Relaxed crystal structures

TlAs3O8 (P-3), relaxed in r2SCANh:
{"group": "P-3", "cell": {"a": 4.77, "c": 8.895}, "sites": [["Tl", "1a", 0, 0, 0], ["As", "1b", 0, 0, 0.5], ["As", "2d", "1/3", "2/3", 0.3118], ["O", "2d", "1/3", "2/3", 0.1291], ["O", "6g", 0.0176, 0.315, 0.3796]]}

HgAs2O6 (P-31m), relaxed in r2SCANh:
{"group": "P-31m", "cell": {"a": 4.845, "c": 5.03}, "sites": [["Hg", "1a", 0, 0, 0], ["As", "2d", "1/3", "2/3", 0.5], ["O", "6k", 0.3785, 0, 0.298]]}

NaTlO2 (R-3m), relaxed in r2SCANh:
{"group": "R-3m", "cell": {"a": 3.352, "c": 16.375}, "sites": [["Na", "3a", 0, 0, 0], ["Tl", "3b", 0, 0, 0.5], ["O", "6c", 0, 0, 0.2414]]}

HgAsO3 (P-31m), relaxed in r2SCANh:
{"group": "P-31m", "cell": {"a": 4.838, "c": 7.665}, "sites": [["Hg", "2e", 0, 0, 0.1665], ["As", "2d", "1/3", "2/3", 0.5], ["O", "6k", 0.3779, 0, 0.3672]]}

TlBO3 (R-3c), relaxed in r2SCANh:
{"group": "R-3c", "cell": {"a": 4.95, "c": 16.096}, "sites": [["Tl", "6b", 0, 0, 0], ["B", "6a", 0, 0, 0.25], ["O", "18e", 0.2775, 0, 0.25]]}

TlBO3 (C2/c), relaxed in r2SCANh:
{"group": "C2/c", "cell": {"a": 11.188, "b": 6.464, "c": 9.599, "beta": 111.54}, "sites": [["Tl", "4c", 0.25, 0.25, 0], ["Tl", "8f", 0.0873, 0.258, 0.4972], ["B", "8f", 0.1183, 0.0377, 0.2436], ["B", "4e", 0, 0.6754, 0.25], ["O", "8f", 0.1235, 0.0994, 0.0992], ["O", "8f", 0.2197, 0.0879, 0.386], ["O", "8f", 0.0556, 0.5655, 0.3909], ["O", "8f", 0.3958, 0.3085, 0.2642], ["O", "4e", 0, 0.1357, 0.25]]}

TlBO3 (Pnma), relaxed in r2SCANh:
{"group": "Pnma", "cell": {"a": 5.621, "b": 5.164, "c": 7.452}, "sites": [["Tl", "4c", 0.7733, 0.25, 0.3995], ["B", "4c", 0.9542, 0.25, 0.7792], ["O", "4c", 0.9461, 0.25, 0.9605], ["O", "8d", 0.935, 0.4784, 0.6828]]}
